Relaxed crystal structures

Zn2PdIrS5 (Cmcm), relaxed in r2SCAN+rVV10:
{"group": "Cmcm", "cell": {"a": 3.759, "b": 6.585, "c": 28.326}, "sites": [["Zn", "8f", 0, 0.0135, 0.1225], ["Pd", "4c", 0, 0.7117, 0.25], ["Ir", "4a", 0, 0, 0], ["S", "4c", 0, 0.0428, 0.25], ["S", "8f", 0, 0.3327, 0.537], ["S", "8f", 0, 0.345, 0.1385]]}

Zn2PdIrS5 (P-1), relaxed in r2SCAN+rVV10:
{"group": "P-1", "cell": {"a": 7.148, "b": 3.676, "c": 29.306, "alpha": 82.57, "beta": 88.55, "gamma": 119.17}, "sites": [["Ir", "1a", 0, 0, 0], ["Ir", "1d", 0.5, 0, 0], ["S", "2i", 0.1449, 0.5962, 0.0408], ["S", "2i", 0.6479, 0.6071, 0.0372], ["Zn", "2i", 0.1189, 0.4834, 0.1243], ["Zn", "2i", 0.6092, 0.5171, 0.1148], ["S", "2i", 0.2735, 0.0861, 0.1543], ["S", "2i", 0.7541, 0.1181, 0.1465], ["Pd", "2i", 0.5167, 0.064, 0.2087], ["S", "2i", 0.2799, 1.0082, 0.2714], ["S", "2i", 0.7589, 1.0434, 0.2628], ["Zn", "2i", 0.4249, 0.6096, 0.3031], ["Zn", "2i", 0.9146, 0.6476, 0.2926], ["S", "2i", 0.3989, 0.5273, 0.3807], ["S", "2i", 0.8867, 0.5284, 0.3759], ["Ir", "2i", 0.5376, 0.1231, 0.4195], ["Pd", "2i", 0.0379, 0.1269, 0.4176], ["S", "2i", 0.6808, 0.7212, 0.4592], ["S", "2i", 0.1895, 0.7348, 0.4588]]}

Zn2PdIrS5 (Pm), relaxed in r2SCAN+rVV10:
{"group": "Pm", "cell": {"a": 32.768, "b": 3.638, "c": 5.567, "beta": 94.23}, "sites": [["Ir", "1a", 0, 0, 0], ["S", "1b", 0.964, 0.5, 0.1631], ["S", "1b", 0.0367, 0.5, 0.8688], ["S", "1a", 0.026, 0, 0.3909], ["Ir", "1b", 0.0701, 0.5, 0.5056], ["S", "1a", 0.1105, 0, 0.6426], ["S", "1b", 0.0957, 0.5, 0.1338], ["Ir", "1a", 0.1364, 0, 0.0361], ["S", "1b", 0.1819, 0.5, 0.963], ["S", "1a", 0.169, 0, 0.4267], ["Ir", "1b", 0.2051, 0.5, 0.583], ["S", "1a", 0.246, 0, 0.7329], ["Pd", "1a", 0.2833, 0, 0.4067], ["S", "1a", 0.3238, 0, 0.0844], ["S", "1a", 0.3509, 0, 0.598], ["Pd", "1b", 0.3315, 0.5, 0.8243], ["Pd", "1a", 0.3908, 0, 0.257], ["S", "1a", 0.4158, 0, -0.1149], ["S", "1a", 0.4576, 0, 0.4466], ["Pd", "1b", 0.4477, 0.5, 0.7137], ["Zn", "1a", 0.5169, 0, 0.2298], ["S", "1b", 0.5142, 0.5, -0.0193], ["Zn", "1b", 0.5715, 0.5, 0.7648], ["S", "1a", 0.5726, 0, 0.5086], ["Zn", "1a", 0.6305, 0, 0.2895], ["S", "1b", 0.6294, 0.5, 0.0324], ["Zn", "1b", 0.6869, 0.5, 0.8132], ["S", "1a", 0.6882, 0, 0.5572], ["Zn", "1a", 0.7467, 0, 0.3406], ["S", "1b", 0.7442, 0.5, 0.0831], ["Zn", "1b", 0.8009, 0.5, 0.8609], ["S", "1a", 0.8048, 0, 0.6066], ["Zn", "1a", 0.8646, 0, 0.3885], ["S", "1b", 0.8576, 0.5, 0.1341], ["Zn", "1b", 0.9089, 0.5, 0.8741], ["S", "1a", 0.9246, 0, 0.6507]]}

Zn2PdIrS5 (Pm), relaxed in r2SCAN+rVV10:
{"group": "Pm", "cell": {"a": 64.212, "b": 3.636, "c": 5.642, "beta": 92.55}, "sites": [["Ir", "1a", 0, 0, 0], ["S", "1b", 0.9814, 0.5, 0.1455], ["S", "1b", 0.0189, 0.5, 0.8627], ["S", "1a", 0.0139, 0, 0.3848], ["Ir", "1b", 0.0361, 0.5, 0.4973], ["S", "1a", 0.0567, 0, 0.6281], ["S", "1b", 0.0488, 0.5, 0.124], ["Ir", "1a", 0.0693, 0, 0.0146], ["S", "1b", 0.0914, 0.5, 0.9192], ["S", "1a", 0.0863, 0, 0.4004], ["Ir", "1b", 0.1057, 0.5, 0.5461], ["S", "1a", 0.1267, 0, 0.707], ["S", "1b", 0.1322, 0.5, 0.2612], ["Ir", "1a", 0.1533, 0, 0.4222], ["S", "1b", 0.1725, 0.5, 0.5679], ["S", "1a", 0.1674, 0, 1.0493], ["Ir", "1b", 0.1895, 0.5, 0.951], ["S", "1a", 0.2098, 0, 0.8393], ["S", "1b", 0.2024, 0.5, 0.3378], ["Ir", "1a", 0.2231, 0, 0.4665], ["S", "1b", 0.2462, 0.5, 0.5736], ["S", "1a", 0.2397, 0, 0.1018], ["Ir", "1b", 0.2579, 0.5, 0.9692], ["S", "1a", 0.2788, 0, 0.8516], ["Pd", "1a", 0.2969, 0, 0.2028], ["S", "1a", 0.32, 0, 0.5338], ["S", "1a", 0.3289, 0, 1.0358], ["Pd", "1b", 0.3247, 0.5, 0.7862], ["Pd", "1a", 0.352, 0, 0.3584], ["S", "1a", 0.3757, 0, 0.6793], ["S", "1a", 0.3839, 0, 0.181], ["Pd", "1b", 0.3797, 0.5, 0.93], ["Pd", "1a", 0.4078, 0, 0.5024], ["S", "1a", 0.431, 0, 0.8251], ["S", "1a", 0.4401, 0, 0.3341], ["Pd", "1b", 0.4341, 0.5, 0.0841], ["Pd", "1a", 0.4643, 0, 0.668], ["S", "1a", 0.4777, 0, 0.0454], ["S", "1a", 0.4977, 0, 0.5125], ["Pd", "1b", 0.4936, 0.5, 0.2377], ["Zn", "1a", 0.5269, 0, 0.7767], ["S", "1b", 0.5267, 0.5, 0.0255], ["Zn", "1b", 0.5555, 0.5, 0.2868], ["S", "1a", 0.5557, 0, 0.5416], ["Zn", "1a", 0.5848, 0, 0.8019], ["S", "1b", 0.5848, 0.5, 0.0573], ["Zn", "1b", 0.614, 0.5, 0.3166], ["S", "1a", 0.614, 0, 0.5721], ["Zn", "1a", 0.6433, 0, 0.8314], ["S", "1b", 0.6432, 0.5, 0.0868], ["Zn", "1b", 0.6724, 0.5, 0.3461], ["S", "1a", 0.6724, 0, 0.6016], ["Zn", "1a", 0.7017, 0, 0.8608], ["S", "1b", 0.7016, 0.5, 0.1162], ["Zn", "1b", 0.7309, 0.5, 0.3756], ["S", "1a", 0.7309, 0, 0.631], ["Zn", "1a", 0.7602, 0, 0.8902], ["S", "1b", 0.76, 0.5, 0.1455], ["Zn", "1b", 0.7892, 0.5, 0.4051], ["S", "1a", 0.7894, 0, 0.6606], ["Zn", "1a", 0.8188, 0, 0.9195], ["S", "1b", 0.8183, 0.5, 0.1747], ["Zn", "1b", 0.8474, 0.5, 0.4348], ["S", "1a", 0.848, 0, 0.6905], ["Zn", "1a", 0.8776, 0, 0.9488], ["S", "1b", 0.8764, 0.5, 0.2031], ["Zn", "1b", 0.9052, 0.5, 0.4644], ["S", "1a", 0.907, 0, 0.7202], ["Zn", "1a", 0.9374, 0, 0.9735], ["S", "1b", 0.9337, 0.5, 0.2307], ["Zn", "1b", 0.9636, 0.5, 0.4876], ["S", "1a", 0.9676, 0, 0.7274]]}

Zn2PdIrS5 (C2), relaxed in r2SCAN+rVV10:
{"group": "I2", "cell": {"a": 126.098, "b": 5.585, "c": 3.697, "beta": 89.15}, "sites": [["S", "2a", 0, 0, 0], ["S", "2b", 0, 0.4945, 0.5], ["Pd", "4c", 0.013, 0.2386, 0.2503], ["Pd", "4c", 0.0127, 0.7592, 0.7256], ["S", "4c", 0.0263, -0.0156, -0.0057], ["S", "4c", 0.0254, 0.5033, 0.4947], ["Pd", "4c", 0.0371, 0.3222, 0.8677], ["Pd", "4c", 0.0394, 0.7385, 0.2677], ["S", "4c", 0.0501, 0.0751, 0.1127], ["S", "4c", 0.0532, 0.5549, 0.6344], ["Ir", "4c", 0.0615, 0.1762, 0.593], ["S", "4c", 0.0719, 0.2882, 0.09], ["S", "4c", 0.0679, 0.7889, 0.5906], ["Ir", "4c", 0.0783, 0.6706, 0.0867], ["S", "4c", 0.0894, 0.5681, 0.581], ["S", "4c", 0.0873, 1.0423, 0.0831], ["Ir", "4c", 0.0967, 0.1876, 0.5784], ["S", "4c", 0.1063, 0.3571, 0.0734], ["S", "4c", 0.1124, 0.9179, 0.5703], ["Ir", "4c", 0.1212, 1.1226, 0.0658], ["S", "4c", 0.1272, 0.3333, 0.5628], ["S", "4c", 0.1377, 0.8831, 0.0574], ["Zn", "4c", 0.1392, 0.642, 0.5566], ["Zn", "4c", 0.1528, 0.1307, 0.0497], ["S", "4c", 0.1537, 0.3836, 0.5492], ["Zn", "4c", 0.1685, 0.6333, 0.5416], ["S", "4c", 0.1679, 0.8854, 0.0419], ["Zn", "4c", 0.1829, 0.1313, 0.0343], ["S", "4c", 0.1832, 0.3838, 0.5341], ["Zn", "4c", 0.198, 0.6321, 0.5265], ["S", "4c", 0.1979, 0.8847, 0.0266], ["Zn", "4c", 0.2128, 0.1317, 0.019], ["S", "4c", 0.2129, 0.3843, 0.5189], ["Zn", "4c", 0.2277, 0.6319, 0.5114], ["S", "4c", 0.2277, 0.8845, 0.0114], ["Zn", "4c", 0.2425, 0.1318, 0.0038], ["S", "4c", 0.2426, 0.3844, 0.5038]]}

Zn2PdIrS5 (Pm), relaxed in r2SCAN+rVV10:
{"group": "Pm", "cell": {"a": 63.381, "b": 3.65, "c": 5.656, "beta": 92.94}, "sites": [["Ir", "1a", 0, 0, 0], ["S", "1b", 0.9812, 0.5, 0.1433], ["S", "1b", 0.0191, 0.5, 0.8644], ["S", "1a", 0.0141, 0, 0.3854], ["Ir", "1b", 0.0365, 0.5, 0.5003], ["S", "1a", 0.0573, 0, 0.6328], ["S", "1b", 0.0494, 0.5, 0.1283], ["Ir", "1a", 0.07, 0, 1.02], ["S", "1b", 0.0924, 0.5, 0.9255], ["S", "1a", 0.0873, 0, 0.4068], ["Ir", "1b", 0.1068, 0.5, 0.5539], ["S", "1a", 0.128, 0, 0.7159], ["S", "1b", 0.1336, 0.5, 0.2718], ["Ir", "1a", 0.1549, 0, 0.4335], ["S", "1b", 0.1744, 0.5, 0.5803], ["S", "1a", 0.1692, 0, 1.062], ["Ir", "1b", 0.1916, 0.5, 0.9666], ["S", "1a", 0.2122, 0, 0.858], ["S", "1b", 0.2044, 0.5, 0.3539], ["Ir", "1a", 0.2252, 0, 0.4865], ["S", "1b", 0.2478, 0.5, 0.6031], ["S", "1a", 0.2426, 0, 0.1236], ["Ir", "1b", 0.2617, 0.5, 0.9918], ["S", "1a", 0.2818, 0, 0.8696], ["S", "1b", 0.2926, 0.5, 0.2671], ["Pd", "1a", 0.3001, 0, 0.5174], ["S", "1b", 0.3174, 0.5, 0.7052], ["Pd", "1b", 0.328, 0.5, 1.0957], ["S", "1b", 0.3544, 0.5, 0.4246], ["S", "1b", 0.3615, 0.5, 0.9375], ["Pd", "1a", 0.3594, 0, 0.6794], ["Pd", "1b", 0.3863, 0.5, 0.2431], ["S", "1b", 0.4136, 0.5, 0.5389], ["S", "1b", 0.4169, 0.5, 1.0388], ["Pd", "1a", 0.4158, 0, 0.7902], ["Pd", "1b", 0.4438, 0.5, 0.3207], ["S", "1b", 0.4742, 0.5, 0.582], ["S", "1b", 0.4715, 0.5, 0.0813], ["Pd", "1a", 0.4735, 0, 0.8321], ["Pd", "1b", 0.5016, 0.5, 0.3347], ["Zn", "1a", 0.5192, 0, 0.7443], ["S", "1b", 0.5227, 0.5, -0.0073], ["Zn", "1b", 0.5517, 0.5, 0.2561], ["S", "1a", 0.5494, 0, 0.5099], ["Zn", "1a", 0.5794, 0, 0.7717], ["S", "1b", 0.5808, 0.5, 0.0261], ["Zn", "1b", 0.6102, 0.5, 0.2905], ["S", "1a", 0.6092, 0, 0.5441], ["Zn", "1a", 0.639, 0, 0.806], ["S", "1b", 0.6394, 0.5, 0.0604], ["Zn", "1b", 0.669, 0.5, 0.3236], ["S", "1a", 0.6686, 0, 0.5777], ["Zn", "1a", 0.6983, 0, 0.8399], ["S", "1b", 0.6983, 0.5, 0.0943], ["Zn", "1b", 0.7279, 0.5, 0.3571], ["S", "1a", 0.7278, 0, 0.6114], ["Zn", "1a", 0.7575, 0, 0.8737], ["S", "1b", 0.7573, 0.5, 0.1279], ["Zn", "1b", 0.7869, 0.5, 0.3908], ["S", "1a", 0.787, 0, 0.6451], ["Zn", "1a", 0.8168, 0, 0.9073], ["S", "1b", 0.8163, 0.5, 0.1613], ["Zn", "1b", 0.8458, 0.5, 0.4247], ["S", "1a", 0.8463, 0, 0.6792], ["Zn", "1a", 0.8763, 0, 0.9409], ["S", "1b", 0.875, 0.5, 0.1939], ["Zn", "1b", 0.9042, 0.5, 0.4584], ["S", "1a", 0.906, 0, 0.7132], ["Zn", "1a", 0.9368, 0, 0.9697], ["S", "1b", 0.933, 0.5, 0.2256], ["Zn", "1b", 0.9633, 0.5, 0.4851], ["S", "1a", 0.9673, 0, 0.7243]]}

Zn2PdIrS5 (P1), relaxed in r2SCAN+rVV10:
{"group": "P1", "cell": {"a": 32.659, "b": 3.644, "c": 5.558, "alpha": 89.92, "beta": 94.3, "gamma": 87.85}, "sites": [["Ir", "1a", 0, 0, 0], ["S", "1a", 0.9643, 0.5117, 0.1669], ["S", "1a", 0.0369, 0.4877, 0.8684], ["S", "1a", 0.0263, 0.9909, 0.3913], ["Ir", "1a", 0.0706, 0.476, 0.5056], ["S", "1a", 0.1111, 0.9623, 0.6425], ["S", "1a", 0.096, 0.4672, 0.1336], ["Ir", "1a", 0.1368, 0.9539, 0.0369], ["S", "1a", 0.1823, 0.4394, 0.9635], ["S", "1a", 0.1696, 0.9386, 0.4279], ["Ir", "1a", 0.2061, 0.4277, 0.5821], ["S", "1a", 0.2471, 0.9146, 0.7316], ["Pd", "1a", 0.2821, 0.0986, 0.4145], ["S", "1a", 0.3202, 0.2237, 0.0926], ["S", "1a", 0.3521, 0.2124, 0.6125], ["Pd", "1a", 0.3291, 0.7203, 0.8294], ["Pd", "1a", 0.3881, 0.206, 0.255], ["S", "1a", 0.413, 0.1953, 0.8787], ["S", "1a", 0.4555, 0.1807, 0.4396], ["Pd", "1a", 0.4449, 0.6826, 0.7047], ["Zn", "1a", 0.5162, 0.163, 0.2269], ["S", "1a", 0.5125, 0.6646, -0.0205], ["Zn", "1a", 0.5703, 0.6448, 0.7667], ["S", "1a", 0.5714, 0.1449, 0.5108], ["Zn", "1a", 0.6295, 0.1247, 0.292], ["S", "1a", 0.6285, 0.6256, 0.0351], ["Zn", "1a", 0.6862, 0.6057, 0.8164], ["S", "1a", 0.6876, 0.1057, 0.5606], ["Zn", "1a", 0.7463, 0.0858, 0.3443], ["S", "1a", 0.7438, 0.587, 0.087], ["Zn", "1a", 0.8007, 0.5674, 0.865], ["S", "1a", 0.8048, 0.0663, 0.611], ["Zn", "1a", 0.8647, 0.0457, 0.3927], ["S", "1a", 0.8576, 0.5486, 0.1387], ["Zn", "1a", 0.9091, 0.5307, 0.878], ["S", "1a", 0.9253, 0.0257, 0.6553]]}

Zn2PdIrS5 (P1), relaxed in r2SCAN+rVV10:
{"group": "P1", "cell": {"a": 63.822, "b": 3.634, "c": 5.631, "alpha": 90.29, "beta": 92.01, "gamma": 88.74}, "sites": [["Ir", "1a", 0, 0, 0], ["S", "1a", 0.9813, 0.5083, 0.1486], ["S", "1a", 0.0189, 0.4924, 0.8603], ["S", "1a", 0.014, 0.9951, 0.3836], ["Ir", "1a", 0.0364, 0.4868, 0.4935], ["S", "1a", 0.0571, 0.9793, 0.622], ["S", "1a", 0.0491, 0.4823, 0.1185], ["Ir", "1a", 0.0697, 0.9741, 0.0073], ["S", "1a", 0.0921, 0.4653, 0.9099], ["S", "1a", 0.0869, 0.9663, 0.3915], ["Ir", "1a", 0.1064, 0.459, 0.535], ["S", "1a", 0.1276, 0.9522, 0.6938], ["S", "1a", 0.1331, 0.4468, 0.2465], ["Ir", "1a", 0.1543, 0.9399, 0.4056], ["S", "1a", 0.1736, 0.4327, 0.5494], ["S", "1a", 0.1686, 0.9331, 0.0313], ["Ir", "1a", 0.1907, 0.4242, 0.9305], ["S", "1a", 0.2112, 0.9161, 0.815], ["S", "1a", 0.204, 0.4201, 0.3183], ["Ir", "1a", 0.225, 0.9144, 0.4392], ["S", "1a", 0.2494, 0.4055, 0.5554], ["S", "1a", 0.2394, 0.8995, 0.0616], ["Ir", "1a", 0.2589, 0.3924, 0.9629], ["S", "1a", 0.2829, 0.8906, 0.9908], ["Pd", "1a", 0.2805, 0.2497, 0.3477], ["S", "1a", 0.3123, 0.2764, 0.5679], ["S", "1a", 0.3323, 0.2826, 0.0373], ["Pd", "1a", 0.317, 0.7839, 0.8406], ["Pd", "1a", 0.3461, 0.2523, 0.4126], ["S", "1a", 0.371, 0.228, 0.7377], ["S", "1a", 0.3794, 0.2288, 0.2463], ["Pd", "1a", 0.3763, 0.7282, 0.9894], ["Pd", "1a", 0.4034, 0.2181, 0.5617], ["S", "1a", 0.4269, 0.2082, 0.8832], ["S", "1a", 0.4362, 0.2084, 0.3909], ["Pd", "1a", 0.4301, 0.709, 0.142], ["Pd", "1a", 0.4604, 0.1984, 0.7231], ["S", "1a", 0.4739, 0.1937, 0.0995], ["S", "1a", 0.4941, 0.1889, 0.5649], ["Pd", "1a", 0.49, 0.6884, 0.2897], ["Zn", "1a", 0.5235, 0.1782, 0.8254], ["S", "1a", 0.5234, 0.6798, 0.0748], ["Zn", "1a", 0.5523, 0.6679, 0.3327], ["S", "1a", 0.5525, 0.1693, 0.5878], ["Zn", "1a", 0.5818, 0.157, 0.8447], ["S", "1a", 0.5819, 0.6584, 0.1004], ["Zn", "1a", 0.6112, 0.6459, 0.3564], ["S", "1a", 0.6113, 0.1474, 0.6122], ["Zn", "1a", 0.6406, 0.1348, 0.8681], ["S", "1a", 0.6407, 0.6362, 0.1239], ["Zn", "1a", 0.6701, 0.6236, 0.3799], ["S", "1a", 0.6701, 0.125, 0.6357], ["Zn", "1a", 0.6995, 0.1123, 0.8916], ["S", "1a", 0.6995, 0.6137, 0.1473], ["Zn", "1a", 0.7289, 0.601, 0.4034], ["S", "1a", 0.729, 0.1024, 0.6592], ["Zn", "1a", 0.7584, 0.0896, 0.915], ["S", "1a", 0.7583, 0.591, 0.1707], ["Zn", "1a", 0.7876, 0.5782, 0.4269], ["S", "1a", 0.7879, 0.0795, 0.6828], ["Zn", "1a", 0.8174, 0.0666, 0.9383], ["S", "1a", 0.817, 0.5682, 0.1939], ["Zn", "1a", 0.8462, 0.5553, 0.4507], ["S", "1a", 0.847, 0.0565, 0.7067], ["Zn", "1a", 0.8766, 0.0435, 0.9616], ["S", "1a", 0.8755, 0.5454, 0.2164], ["Zn", "1a", 0.9044, 0.5324, 0.4745], ["S", "1a", 0.9064, 0.0332, 0.7304], ["Zn", "1a", 0.9369, 0.0206, 0.9802], ["S", "1a", 0.9333, 0.5232, 0.2381], ["Zn", "1a", 0.9632, 0.5119, 0.4921], ["S", "1a", 0.9674, 0.0119, 0.7315]]}

Zn2PdIrS5 (P21), relaxed in r2SCAN+rVV10:
{"group": "P2_1", "cell": {"a": 3.699, "b": 10.901, "c": 16.089, "beta": 92.79}, "sites": [["Zn", "2a", 0.0006, 0, 0.4899], ["Zn", "2a", 0.0197, 0.9921, 0.7153], ["Zn", "2a", 0.4704, 0.7568, 0.375], ["Zn", "2a", 0.4848, 0.243, 0.3899], ["Pd", "2a", 0.242, 0.9491, 0.0443], ["Pd", "2a", 0.4642, 0.1872, 0.8684], ["Ir", "2a", 0.0662, 0.4983, 0.7636], ["Ir", "2a", 0.4272, 0.2419, 0.1314], ["S", "2a", 0.0137, 0.8671, 0.6034], ["S", "2a", 0.0328, 0.3858, 0.6317], ["S", "2a", 0.0666, 0.6067, 0.8877], ["S", "2a", 0.0707, 0.8712, 0.8383], ["S", "2a", 0.0897, 0.0287, 0.9158], ["S", "2a", 0.3461, 0.3017, 0.9911], ["S", "2a", 0.4221, 0.8869, 0.1809], ["S", "2a", 0.4465, 0.1334, 0.2671], ["S", "2a", 0.4781, 0.6122, 0.2683], ["S", "2a", 0.4948, 0.6252, 0.4924]]}
